Relaxed structures from a DFT study of Mn on W's site in free-standing monolayer 2H-WSe2

They can include metastable forms and reference structures, such as a clean host or a free molecule. Learned potentials proposed many of the starting structures, and made any amorphous part.

A slab (MnSe72W35, charge +1), relaxed in HSE06:
108
Lattice="19.7233 0 0 -9.8616 17.0809 0 0 0 19" pbc="T T F"
Se 3.293 1.901 7.841
Se 6.58 1.899 7.837
Se 9.862 1.899 7.835
Se 13.145 1.898 7.837
Se 16.432 1.901 7.841
Se 4.934 4.748 7.837
Se 8.219 4.745 7.837
Se 11.505 4.745 7.837
Se 14.79 4.748 7.837
Se -1.642 4.765 7.822
Se 1.642 4.765 7.822
Se -3.289 7.594 7.838
Se 0 7.597 7.839
Se 3.289 7.593 7.838
Se 6.575 7.591 7.836
Se 9.862 7.59 7.837
Se 13.148 7.591 7.835
Se -4.93 10.436 7.838
Se -1.643 10.439 7.836
Se 1.643 10.438 7.836
Se 4.93 10.436 7.837
Se 8.216 10.434 7.837
Se 11.507 10.434 7.837
Se -6.555 13.276 7.822
Se -3.281 13.282 7.839
Se 0.001 13.284 7.836
Se 3.283 13.282 7.839
Se 6.557 13.277 7.822
Se 9.863 13.28 7.841
Se -4.913 16.121 7.822
Se -1.64 16.132 7.838
Se 1.641 16.132 7.838
Se 4.915 16.121 7.822
Se 0.002 1.883 7.892
Se -8.229 16.139 7.891
Se 8.232 16.14 7.892
Mn 0.002 0 9.5
W 9.862 0.003 9.5
W 8.221 2.847 9.5
W 11.503 2.847 9.5
W -1.665 2.895 9.5
W 1.667 2.895 9.5
W 4.938 2.85 9.5
W 14.787 2.85 9.5
W -3.286 5.694 9.5
W 0 5.695 9.5
W 3.286 5.694 9.5
W 6.576 5.696 9.5
W 9.862 5.694 9.5
W 13.148 5.696 9.5
W -1.646 8.543 9.5
W 1.646 8.543 9.5
W 4.934 8.539 9.5
W 8.217 8.538 9.5
W 11.506 8.538 9.5
W 14.789 8.539 9.5
W -6.573 11.388 9.5
W -3.286 11.384 9.5
W 0 11.387 9.5
W 3.286 11.384 9.5
W 6.573 11.388 9.5
W 9.861 11.381 9.5
W -8.186 14.19 9.5
W -4.929 14.234 9.5
W -1.639 14.234 9.5
W 1.641 14.234 9.5
W 4.931 14.234 9.5
W 8.188 14.19 9.5
W -6.52 17.076 9.5
W -3.287 17.079 9.5
W 3.288 17.079 9.5
W 6.522 17.076 9.5
Se 0.001 1.883 11.109
Se -8.229 16.139 11.109
Se 8.232 16.139 11.108
Se 3.293 1.901 11.159
Se 6.58 1.899 11.163
Se 9.862 1.899 11.164
Se 13.145 1.898 11.162
Se 16.431 1.901 11.159
Se 4.934 4.748 11.163
Se 8.219 4.745 11.162
Se 11.505 4.745 11.162
Se 14.79 4.748 11.162
Se -1.643 4.765 11.178
Se 1.642 4.765 11.178
Se -3.289 7.594 11.162
Se 0 7.597 11.16
Se 3.289 7.593 11.162
Se 6.575 7.591 11.164
Se 9.862 7.59 11.162
Se 13.148 7.591 11.164
Se -4.93 10.436 11.162
Se -1.643 10.439 11.164
Se 1.643 10.438 11.163
Se 4.93 10.436 11.162
Se 8.216 10.434 11.162
Se 11.507 10.434 11.162
Se -6.555 13.276 11.178
Se -3.281 13.282 11.16
Se 0.001 13.284 11.164
Se 3.283 13.282 11.16
Se 6.557 13.276 11.177
Se 9.862 13.279 11.159
Se -4.913 16.121 11.178
Se -1.64 16.132 11.162
Se 1.641 16.132 11.162
Se 4.915 16.121 11.177

A slab (MnSe72W35, charge +1, net moment 2 μB), relaxed in HSE06:
108
Lattice="19.7233 0 0 -9.8616 17.0809 0 0 0 19" pbc="T T F"
Se 3.288 1.892 7.844
Se 6.578 1.897 7.837
Se 9.856 1.9 7.835
Se 13.131 1.901 7.837
Se 16.408 1.914 7.843
Se 4.931 4.744 7.84
Se 8.215 4.746 7.838
Se 11.498 4.749 7.838
Se -1.647 4.774 7.807
Se 1.639 4.755 7.823
Se 14.781 4.758 7.837
Se -3.29 7.594 7.838
Se 0.003 7.592 7.843
Se 3.29 7.59 7.838
Se 6.575 7.591 7.836
Se 9.859 7.593 7.838
Se 13.144 7.596 7.835
Se -4.923 10.431 7.837
Se -1.636 10.435 7.835
Se 1.647 10.436 7.836
Se 4.933 10.436 7.838
Se 8.218 10.439 7.84
Se 11.508 10.435 7.837
Se -6.54 13.263 7.825
Se -3.27 13.275 7.837
Se 0.007 13.281 7.835
Se 3.288 13.282 7.843
Se 6.563 13.284 7.822
Se 9.868 13.287 7.843
Se -4.895 16.113 7.825
Se -1.634 16.128 7.837
Se 1.64 16.133 7.838
Se 4.904 16.12 7.806
Se -0.021 1.857 7.922
Se -8.17 16.104 7.857
Se 8.243 16.17 7.922
W 9.862 0.004 9.5
W 16.329 0.01 9.5
W 4.935 2.843 9.501
W 8.217 2.847 9.501
W 11.493 2.849 9.5
W 1.661 2.889 9.501
W 14.768 2.861 9.5
W 18.017 2.934 9.5
W -3.285 5.695 9.5
W -0.005 5.683 9.5
W 3.281 5.691 9.501
W 6.573 5.696 9.501
W 9.857 5.696 9.5
W 13.141 5.703 9.5
W -1.644 8.541 9.5
W 1.65 8.541 9.5
W 4.934 8.538 9.5
W 8.215 8.54 9.5
W 11.504 8.541 9.5
W 14.789 8.538 9.5
W -6.565 11.378 9.5
W -3.278 11.379 9.5
W 0.006 11.384 9.5
W 3.29 11.381 9.5
W 6.573 11.394 9.5
W 9.867 11.385 9.5
W -8.168 14.188 9.5
W -4.912 14.223 9.5
W -1.632 14.23 9.5
W 1.642 14.234 9.5
W 4.937 14.243 9.5
W 8.191 14.197 9.5
Mn -9.719 16.999 9.5
W -6.51 17.061 9.501
W -3.275 17.077 9.501
W 3.287 17.078 9.5
Se -0.021 1.857 11.079
Se -8.17 16.104 11.144
Se 8.243 16.17 11.078
Se 3.288 1.892 11.158
Se 6.578 1.897 11.164
Se 9.856 1.899 11.166
Se 13.131 1.901 11.163
Se 16.408 1.914 11.157
Se 4.931 4.744 11.161
Se 8.215 4.746 11.163
Se 11.498 4.749 11.162
Se -1.647 4.774 11.194
Se 1.639 4.755 11.178
Se 14.781 4.758 11.163
Se -3.29 7.594 11.162
Se 0.003 7.592 11.158
Se 3.29 7.591 11.163
Se 6.575 7.591 11.165
Se 9.859 7.593 11.163
Se 13.144 7.595 11.166
Se -4.923 10.431 11.164
Se -1.636 10.435 11.165
Se 1.647 10.436 11.165
Se 4.933 10.436 11.163
Se 8.218 10.439 11.161
Se 11.508 10.435 11.164
Se -6.54 13.263 11.176
Se -3.27 13.275 11.163
Se 0.007 13.281 11.165
Se 3.288 13.282 11.157
Se 6.563 13.284 11.178
Se 9.867 13.287 11.157
Se -4.895 16.113 11.176
Se -1.633 16.128 11.164
Se 1.64 16.133 11.162
Se 4.904 16.12 11.193

A slab (MnSe72W35, net moment 3 μB), relaxed in HSE06:
108
Lattice="19.7233 0 0 -9.8616 17.0809 0 0 0 19" pbc="T T F"
Se 6.57 1.895 7.838
Se 9.857 1.898 7.837
Se 13.142 1.898 7.84
Se 4.926 4.742 7.84
Se 8.213 4.742 7.839
Se 11.501 4.744 7.839
Se -1.652 4.788 7.823
Se 1.644 4.775 7.834
Se 14.787 4.752 7.838
Se -3.289 7.601 7.836
Se 0.001 7.604 7.839
Se 3.288 7.599 7.837
Se 6.572 7.587 7.837
Se 9.859 7.588 7.838
Se 13.146 7.59 7.836
Se -4.922 10.429 7.835
Se -1.638 10.439 7.835
Se 1.645 10.44 7.835
Se 4.928 10.434 7.836
Se 8.216 10.433 7.838
Se 11.508 10.43 7.836
Se -6.537 13.252 7.822
Se -3.271 13.275 7.836
Se 0.005 13.283 7.835
Se 3.283 13.281 7.84
Se 6.554 13.27 7.822
Se 9.865 13.283 7.848
Se -8.153 16.08 7.831
Se -4.897 16.112 7.827
Se -1.635 16.129 7.836
Se 1.64 16.132 7.838
Se 4.903 16.117 7.814
Se -0.015 1.938 7.869
Se 3.266 1.891 7.852
Se 16.436 1.909 7.854
Se 8.217 16.135 7.888
W 9.862 0.001 9.5
W 4.926 2.842 9.501
W 8.214 2.844 9.5
W 11.498 2.845 9.5
W -1.67 2.931 9.505
W 1.637 2.899 9.503
W 14.781 2.856 9.502
W -3.293 5.712 9.501
W -0.005 5.71 9.503
W 3.288 5.709 9.502
W 6.571 5.692 9.5
W 9.857 5.691 9.5
W 13.144 5.697 9.5
W -1.644 8.549 9.5
W 1.647 8.549 9.501
W 4.932 8.54 9.5
W 8.214 8.536 9.499
W 11.504 8.536 9.499
W 14.791 8.539 9.499
W -6.563 11.371 9.498
W -3.279 11.381 9.499
W 0.004 11.388 9.5
W 3.286 11.383 9.499
W 6.568 11.383 9.499
W 9.865 11.377 9.498
W -8.157 14.181 9.497
W -4.912 14.217 9.498
W -1.634 14.231 9.499
W 1.641 14.234 9.499
W 4.929 14.233 9.499
W 8.174 14.192 9.498
Mn 9.977 16.848 9.495
W -6.518 17.051 9.499
W -3.276 17.075 9.499
W 3.284 17.075 9.5
W 6.484 17.077 9.501
Se -0.017 1.946 11.143
Se 3.267 1.889 11.149
Se 9.866 13.283 11.147
Se 8.22 16.135 11.109
Se 6.571 1.895 11.162
Se 9.857 1.898 11.163
Se 13.141 1.898 11.162
Se 16.434 1.908 11.151
Se 4.927 4.742 11.161
Se 8.214 4.742 11.161
Se 11.5 4.744 11.161
Se -1.653 4.791 11.181
Se 1.645 4.775 11.171
Se 14.786 4.753 11.164
Se -3.29 7.603 11.164
Se 0.001 7.606 11.163
Se 3.289 7.6 11.165
Se 6.573 7.588 11.162
Se 9.859 7.588 11.16
Se 13.146 7.591 11.163
Se -4.922 10.43 11.163
Se -1.638 10.44 11.164
Se 1.645 10.441 11.164
Se 4.929 10.435 11.163
Se 8.217 10.434 11.159
Se 11.507 10.431 11.161
Se -6.539 13.253 11.174
Se -3.271 13.275 11.162
Se 0.005 13.283 11.164
Se 3.283 13.281 11.158
Se 6.556 13.27 11.175
Se -8.157 16.082 11.162
Se -4.897 16.111 11.171
Se -1.635 16.128 11.163
Se 1.639 16.132 11.162
Se 4.904 16.116 11.186

A slab (MnSe72W35, net moment 3 μB), relaxed in HSE06:
108
Lattice="19.7233 0 0 -9.8616 17.0809 0 0 0 19" pbc="T T F"
Se 6.57 1.893 7.838
Se 9.856 1.896 7.836
Se 13.14 1.897 7.838
Se 4.924 4.74 7.84
Se 8.212 4.74 7.839
Se 11.501 4.742 7.839
Se -1.647 4.803 7.8
Se 1.638 4.777 7.821
Se 14.788 4.753 7.838
Se -3.291 7.604 7.838
Se 0.003 7.609 7.841
Se 3.29 7.599 7.837
Se 6.571 7.586 7.837
Se 9.859 7.584 7.836
Se 13.148 7.589 7.836
Se -4.926 10.435 7.834
Se -1.639 10.443 7.835
Se 1.648 10.444 7.836
Se 4.935 10.44 7.836
Se 8.213 10.425 7.841
Se 11.512 10.422 7.84
Se 9.869 13.24 7.819
Se -6.559 13.267 7.828
Se -3.279 13.278 7.839
Se 0.005 13.285 7.835
Se 3.293 13.283 7.843
Se 6.584 13.29 7.832
Se -4.909 16.112 7.823
Se -1.639 16.128 7.838
Se 1.644 16.132 7.841
Se 4.912 16.116 7.805
Se -0.025 1.916 7.908
Se 3.271 1.885 7.851
Se 16.429 1.904 7.857
Se -8.208 16.102 7.873
Se 8.275 16.17 7.936
Mn 0.151 0.017 9.502
W 9.86 0.001 9.499
W 4.926 2.84 9.5
W 8.214 2.841 9.499
W 11.497 2.842 9.5
W 1.652 2.918 9.5
W 14.776 2.857 9.5
W -1.695 2.979 9.5
W -3.284 5.707 9.5
W -0.007 5.706 9.5
W 3.281 5.702 9.5
W 6.568 5.689 9.499
W 9.857 5.689 9.499
W 13.147 5.696 9.5
W 4.934 8.543 9.5
W 8.215 8.528 9.5
W 11.505 8.527 9.499
W 14.788 8.543 9.499
W -1.645 8.552 9.499
W 1.65 8.551 9.5
W -6.562 11.378 9.5
W -3.283 11.381 9.499
W 0.004 11.391 9.499
W 3.293 11.383 9.5
W 6.57 11.39 9.5
W 9.865 11.367 9.5
W 11.5 14.141 9.5
W -4.921 14.228 9.5
W -1.636 14.23 9.499
W 1.644 14.232 9.5
W 4.938 14.246 9.5
W 8.254 14.159 9.501
W -6.528 17.041 9.5
W -3.285 17.074 9.5
W 3.295 17.076 9.5
W 6.483 17.061 9.5
Se -0.025 1.917 11.093
Se 3.271 1.886 11.149
Se 16.429 1.904 11.143
Se -8.207 16.101 11.128
Se 8.275 16.17 11.065
Se 6.57 1.893 11.161
Se 9.856 1.896 11.163
Se 13.14 1.897 11.162
Se 4.924 4.74 11.159
Se 8.213 4.74 11.16
Se 11.501 4.742 11.159
Se -1.647 4.804 11.2
Se 1.638 4.778 11.179
Se 14.787 4.754 11.161
Se -3.291 7.605 11.161
Se 0.003 7.609 11.159
Se 3.29 7.599 11.162
Se 6.571 7.585 11.162
Se 9.859 7.584 11.162
Se 13.148 7.589 11.163
Se -4.926 10.435 11.165
Se -1.639 10.443 11.163
Se 1.648 10.444 11.163
Se 4.935 10.439 11.164
Se 8.213 10.425 11.158
Se 11.512 10.421 11.16
Se 9.87 13.239 11.182
Se -6.558 13.267 11.172
Se -3.278 13.278 11.16
Se 0.005 13.285 11.164
Se 3.293 13.283 11.157
Se 6.583 13.289 11.168
Se -4.908 16.112 11.177
Se -1.639 16.128 11.161
Se 1.643 16.132 11.158
Se 4.911 16.116 11.195

A slab (MnSe72W35, net moment 1 μB), relaxed in HSE06:
108
Lattice="19.7233 0 0 -9.8616 17.0809 0 0 0 19" pbc="T T F"
Se 6.573 1.895 7.839
Se 9.863 1.896 7.838
Se 13.153 1.895 7.839
Se 0.002 1.958 7.845
Se 4.931 4.744 7.839
Se 8.219 4.74 7.84
Se 11.507 4.74 7.84
Se 14.795 4.743 7.839
Se -1.647 4.781 7.83
Se 1.65 4.782 7.83
Se -3.288 7.601 7.837
Se 0.001 7.607 7.838
Se 3.29 7.601 7.837
Se 6.576 7.586 7.838
Se 9.863 7.584 7.84
Se 13.15 7.586 7.838
Se -4.926 10.433 7.838
Se -1.641 10.442 7.837
Se 1.643 10.442 7.837
Se 4.928 10.432 7.838
Se 8.217 10.428 7.839
Se 11.508 10.428 7.839
Se -6.55 13.264 7.824
Se -3.279 13.28 7.839
Se 0.001 13.285 7.837
Se 3.281 13.28 7.839
Se 6.552 13.263 7.824
Se 9.862 13.275 7.848
Se -4.911 16.116 7.825
Se -1.639 16.13 7.839
Se 1.641 16.13 7.839
Se 4.913 16.116 7.826
Se 3.271 1.896 7.852
Se 16.455 1.896 7.852
Se -8.207 16.11 7.862
Se 8.209 16.109 7.861
W 9.863 0 9.501
W 4.93 2.845 9.5
W 8.219 2.842 9.501
W 11.507 2.842 9.501
W 14.796 2.845 9.501
W -1.642 2.907 9.501
W 1.645 2.908 9.501
W -3.289 5.71 9.501
W 0.001 5.713 9.501
W 3.292 5.71 9.5
W 6.575 5.69 9.501
W 9.863 5.687 9.501
W 13.151 5.69 9.501
W -4.931 8.539 9.501
W -1.644 8.549 9.501
W 1.646 8.549 9.501
W 4.934 8.539 9.501
W 8.218 8.533 9.501
W 11.508 8.533 9.501
W -6.568 11.379 9.5
W -3.283 11.384 9.501
W 0.001 11.389 9.501
W 3.285 11.383 9.501
W 6.57 11.378 9.5
W 9.863 11.372 9.5
W -8.173 14.186 9.499
W -4.924 14.225 9.5
W -1.638 14.233 9.501
W 1.64 14.233 9.501
W 4.926 14.225 9.5
W 8.176 14.186 9.5
Mn 9.865 16.934 9.498
W -6.528 17.058 9.5
W -3.284 17.075 9.5
W 3.286 17.075 9.5
W 6.531 17.057 9.5
Se 3.271 1.896 11.149
Se 16.455 1.895 11.149
Se -8.208 16.111 11.137
Se 8.21 16.11 11.138
Se 6.573 1.895 11.162
Se 9.863 1.896 11.163
Se 13.153 1.894 11.162
Se 0.002 1.96 11.159
Se 4.931 4.744 11.162
Se 8.219 4.74 11.162
Se 11.508 4.74 11.162
Se 14.796 4.743 11.162
Se -1.647 4.782 11.171
Se 1.65 4.782 11.171
Se -3.288 7.601 11.165
Se 0.001 7.607 11.163
Se 3.29 7.601 11.164
Se 6.576 7.586 11.163
Se 9.863 7.584 11.162
Se 13.15 7.586 11.163
Se -4.926 10.433 11.163
Se -1.641 10.442 11.165
Se 1.643 10.442 11.165
Se 4.928 10.432 11.163
Se 8.217 10.429 11.162
Se 11.508 10.429 11.162
Se -6.551 13.264 11.176
Se -3.279 13.28 11.162
Se 0.001 13.285 11.164
Se 3.281 13.28 11.162
Se 6.553 13.264 11.176
Se 9.863 13.276 11.151
Se -4.912 16.116 11.175
Se -1.64 16.13 11.162
Se 1.642 16.13 11.163
Se 4.914 16.116 11.175

A slab (MnSe72W35, charge -1, net moment 2 μB), relaxed in r2SCAN+rVV10:
108
Lattice="19.7951 0 0 -9.8975 17.143 0 0 0 19" pbc="T T F"
Se 3.274 1.889 7.849
Se 6.587 1.897 7.838
Se 9.891 1.901 7.835
Se 13.188 1.903 7.838
Se 16.471 1.923 7.822
Se -1.651 4.778 7.821
Se 1.639 4.779 7.822
Se 4.937 4.755 7.838
Se 8.239 4.757 7.838
Se 11.542 4.76 7.835
Se 14.841 4.771 7.837
Se -3.299 7.623 7.834
Se -0.001 7.627 7.838
Se 3.298 7.623 7.837
Se 6.592 7.614 7.835
Se 9.893 7.615 7.836
Se 13.196 7.618 7.835
Se -4.945 10.473 7.834
Se -1.645 10.478 7.835
Se 1.654 10.481 7.834
Se 4.953 10.481 7.836
Se 8.242 10.469 7.839
Se 11.552 10.467 7.837
Se -6.584 13.322 7.821
Se -3.292 13.327 7.837
Se 0.007 13.334 7.834
Se 3.31 13.339 7.841
Se 6.608 13.346 7.82
Se 9.901 13.302 7.822
Se -4.938 16.172 7.822
Se -1.647 16.187 7.837
Se 1.657 16.191 7.835
Se 4.966 16.192 7.821
Se -0.019 1.889 7.893
Se -8.269 16.179 7.891
Se 8.355 16.252 7.94
W 16.456 0.047 9.499
Mn 0.116 0.064 9.5
W 4.936 2.849 9.501
W 8.239 2.85 9.5
W 1.635 2.905 9.501
W 11.537 2.856 9.499
W 14.836 2.864 9.499
W 18.072 2.901 9.5
W -3.294 5.723 9.5
W -0.002 5.721 9.501
W 3.288 5.716 9.501
W 6.588 5.71 9.5
W 9.892 5.71 9.5
W 13.19 5.717 9.5
W -4.948 8.571 9.5
W -1.652 8.577 9.5
W 1.65 8.579 9.5
W 4.949 8.574 9.5
W 8.242 8.563 9.5
W 11.546 8.564 9.5
W -6.587 11.428 9.5
W -3.295 11.423 9.5
W 0.005 11.431 9.5
W 3.303 11.429 9.5
W 6.596 11.443 9.499
W 9.899 11.416 9.5
W 8.267 14.227 9.499
W 11.55 14.199 9.5
W -4.943 14.28 9.5
W -1.642 14.281 9.5
W 1.652 14.288 9.499
W 4.969 14.296 9.499
W -6.563 17.105 9.5
W -3.303 17.132 9.5
W 0.003 17.141 9.5
W 3.311 17.133 9.499
Se -0.02 1.888 11.107
Se -8.27 16.179 11.109
Se 8.355 16.251 11.058
Se 3.274 1.889 11.152
Se 6.587 1.897 11.163
Se 9.891 1.901 11.164
Se 13.188 1.903 11.16
Se 16.47 1.923 11.177
Se -1.652 4.778 11.179
Se 1.639 4.779 11.18
Se 4.937 4.755 11.163
Se 8.24 4.757 11.162
Se 11.542 4.76 11.164
Se 14.841 4.771 11.162
Se -3.299 7.623 11.166
Se -0.001 7.627 11.163
Se 3.298 7.623 11.163
Se 6.592 7.615 11.165
Se 9.893 7.615 11.164
Se 13.196 7.618 11.164
Se -4.945 10.473 11.166
Se -1.645 10.479 11.165
Se 1.654 10.481 11.166
Se 4.953 10.482 11.164
Se 8.242 10.469 11.16
Se 11.552 10.467 11.162
Se -6.584 13.322 11.179
Se -3.292 13.327 11.163
Se 0.007 13.334 11.166
Se 3.31 13.339 11.158
Se 6.608 13.346 11.178
Se 9.9 13.302 11.177
Se -4.938 16.172 11.179
Se -1.646 16.187 11.163
Se 1.657 16.191 11.163
Se 4.966 16.192 11.177

A slab (MnSe72W35, charge -1, net moment 2 μB), relaxed in r2SCAN+rVV10:
108
Lattice="19.7951 0 0 -9.8975 17.143 0 0 0 19" pbc="T T F"
Se 6.592 1.903 7.846
Se 9.899 1.901 7.837
Se 13.208 1.9 7.834
Se 16.529 1.889 7.846
Se -1.642 4.798 7.832
Se 1.655 4.795 7.838
Se 4.947 4.76 7.845
Se 8.248 4.756 7.841
Se 11.553 4.756 7.837
Se 14.858 4.757 7.835
Se -3.298 7.628 7.838
Se 0.001 7.635 7.841
Se 3.3 7.627 7.84
Se 6.596 7.612 7.838
Se 9.9 7.61 7.834
Se 13.203 7.612 7.835
Se -4.95 10.478 7.835
Se -1.652 10.482 7.837
Se 1.645 10.48 7.836
Se 4.943 10.47 7.83
Se 8.242 10.461 7.832
Se 11.554 10.464 7.835
Se -6.599 13.336 7.828
Se -3.304 13.335 7.842
Se -0.006 13.334 7.834
Se 3.291 13.326 7.831
Se 6.586 13.31 7.814
Se 9.9 13.298 7.809
Se -4.952 16.186 7.833
Se -1.655 16.19 7.841
Se 1.645 16.186 7.834
Se 4.933 16.176 7.815
Se 8.227 16.15 7.812
Se 0.012 1.944 7.874
Se 3.285 1.901 7.868
Se -8.3 16.208 7.904
Mn 0.155 0.197 9.55
W 11.554 2.849 9.499
W -1.637 2.918 9.506
W 1.651 2.924 9.524
W 4.949 2.86 9.514
W 8.251 2.851 9.505
W 14.861 2.85 9.497
W -3.297 5.725 9.503
W 0.005 5.74 9.511
W 3.304 5.731 9.51
W 6.598 5.711 9.506
W 9.902 5.709 9.501
W 13.206 5.707 9.5
W -4.949 8.575 9.501
W -1.651 8.582 9.504
W 1.65 8.582 9.506
W 4.949 8.574 9.503
W 8.249 8.56 9.499
W 11.551 8.56 9.498
W -6.593 11.432 9.5
W -3.302 11.427 9.503
W -0.003 11.433 9.502
W 3.297 11.424 9.499
W 6.584 11.419 9.495
W 9.897 11.413 9.493
W 8.258 14.217 9.469
W 11.524 14.219 9.498
W -4.954 14.289 9.505
W -1.65 14.284 9.503
W 1.645 14.281 9.498
W 4.945 14.279 9.487
W -6.574 17.117 9.517
W -3.304 17.138 9.508
W -0.001 17.141 9.501
W 3.298 17.134 9.495
W 6.583 17.096 9.477
Se 16.521 1.874 11.142
Se -8.28 16.196 11.133
Se 8.297 16.193 11.074
Se 3.294 1.902 11.171
Se 6.6 1.902 11.171
Se 9.904 1.901 11.166
Se 13.21 1.897 11.159
Se 0.013 1.976 11.186
Se -1.649 4.798 11.183
Se 1.658 4.809 11.191
Se 4.951 4.766 11.175
Se 8.253 4.758 11.167
Se 11.555 4.755 11.162
Se 14.855 4.752 11.164
Se -3.302 7.629 11.168
Se 0 7.641 11.174
Se 3.303 7.635 11.172
Se 6.6 7.617 11.166
Se 9.901 7.613 11.164
Se 13.2 7.613 11.164
Se -4.953 10.478 11.167
Se -1.652 10.484 11.169
Se 1.648 10.485 11.168
Se 4.947 10.477 11.167
Se 8.243 10.466 11.158
Se 11.549 10.467 11.159
Se -6.605 13.332 11.175
Se -3.303 13.332 11.166
Se -0.001 13.335 11.168
Se 3.3 13.332 11.158
Se 6.599 13.327 11.154
Se 9.882 13.304 11.166
Se -4.941 16.18 11.186
Se -1.649 16.189 11.167
Se 1.651 16.186 11.163
Se 4.946 16.176 11.158

A slab (MnSe72W35, charge -1, net moment 4 μB), relaxed in r2SCAN+rVV10:
108
Lattice="19.7951 0 0 -9.8975 17.143 0 0 0 19" pbc="T T F"
Se 3.286 1.896 7.85
Se 6.597 1.902 7.836
Se 9.897 1.902 7.834
Se 13.196 1.901 7.834
Se -1.65 4.811 7.805
Se 1.652 4.795 7.821
Se 4.946 4.76 7.837
Se 8.247 4.759 7.836
Se 11.549 4.758 7.837
Se 14.85 4.761 7.837
Se -3.302 7.629 7.834
Se 0.002 7.634 7.837
Se 3.301 7.628 7.833
Se 6.597 7.616 7.835
Se 9.898 7.614 7.834
Se 13.198 7.616 7.834
Se -4.945 10.473 7.832
Se -1.647 10.479 7.832
Se 1.649 10.48 7.833
Se 4.946 10.475 7.831
Se 8.244 10.468 7.837
Se 11.551 10.467 7.837
Se -6.584 13.319 7.826
Se -3.293 13.327 7.836
Se 0.001 13.331 7.832
Se 3.296 13.328 7.835
Se 6.597 13.326 7.836
Se 9.895 13.311 7.821
Se -4.925 16.177 7.822
Se -1.645 16.186 7.834
Se 1.645 16.186 7.835
Se 4.924 16.176 7.819
Se -0.011 1.938 7.877
Se 16.505 1.892 7.853
Se -8.23 16.165 7.857
Se 8.246 16.19 7.872
Mn 0.299 0.124 9.503
W 1.651 2.926 9.501
W 4.948 2.854 9.5
W 8.248 2.853 9.499
W 11.546 2.852 9.499
W 14.843 2.854 9.5
W -1.689 2.965 9.5
W -3.292 5.727 9.5
W -0.001 5.729 9.5
W 3.299 5.728 9.5
W 6.596 5.712 9.499
W 9.898 5.711 9.499
W 13.2 5.713 9.499
W -4.95 8.574 9.499
W -1.651 8.581 9.5
W 1.653 8.581 9.5
W 4.948 8.574 9.499
W 8.247 8.564 9.499
W 11.549 8.563 9.499
W -6.586 11.423 9.499
W -3.296 11.423 9.499
W 0 11.43 9.5
W 3.298 11.424 9.5
W 6.586 11.42 9.499
W 9.898 11.42 9.499
W 8.265 14.239 9.498
W 11.546 14.206 9.5
W -4.938 14.282 9.5
W -1.644 14.281 9.5
W 1.646 14.28 9.5
W 4.939 14.285 9.499
W -6.555 17.103 9.5
W -3.292 17.137 9.5
W -0.001 17.14 9.5
W 3.291 17.136 9.5
W 6.548 17.104 9.498
Se -0.01 1.94 11.125
Se 16.505 1.891 11.146
Se -8.228 16.165 11.145
Se 8.251 16.193 11.121
Se 3.287 1.896 11.151
Se 6.597 1.902 11.163
Se 9.897 1.902 11.164
Se 13.196 1.901 11.165
Se -1.65 4.812 11.195
Se 1.652 4.796 11.179
Se 4.946 4.76 11.162
Se 8.247 4.759 11.162
Se 11.548 4.759 11.162
Se 14.85 4.761 11.162
Se -3.302 7.629 11.165
Se 0.002 7.635 11.163
Se 3.302 7.628 11.166
Se 6.597 7.616 11.164
Se 9.898 7.614 11.164
Se 13.198 7.616 11.165
Se -4.945 10.473 11.167
Se -1.647 10.479 11.167
Se 1.649 10.48 11.166
Se 4.946 10.475 11.168
Se 8.244 10.468 11.162
Se 11.551 10.467 11.162
Se -6.583 13.319 11.173
Se -3.293 13.327 11.163
Se 0.001 13.331 11.167
Se 3.297 13.328 11.164
Se 6.598 13.327 11.162
Se 9.895 13.311 11.177
Se -4.925 16.177 11.177
Se -1.645 16.186 11.165
Se 1.645 16.186 11.164
Se 4.925 16.177 11.179
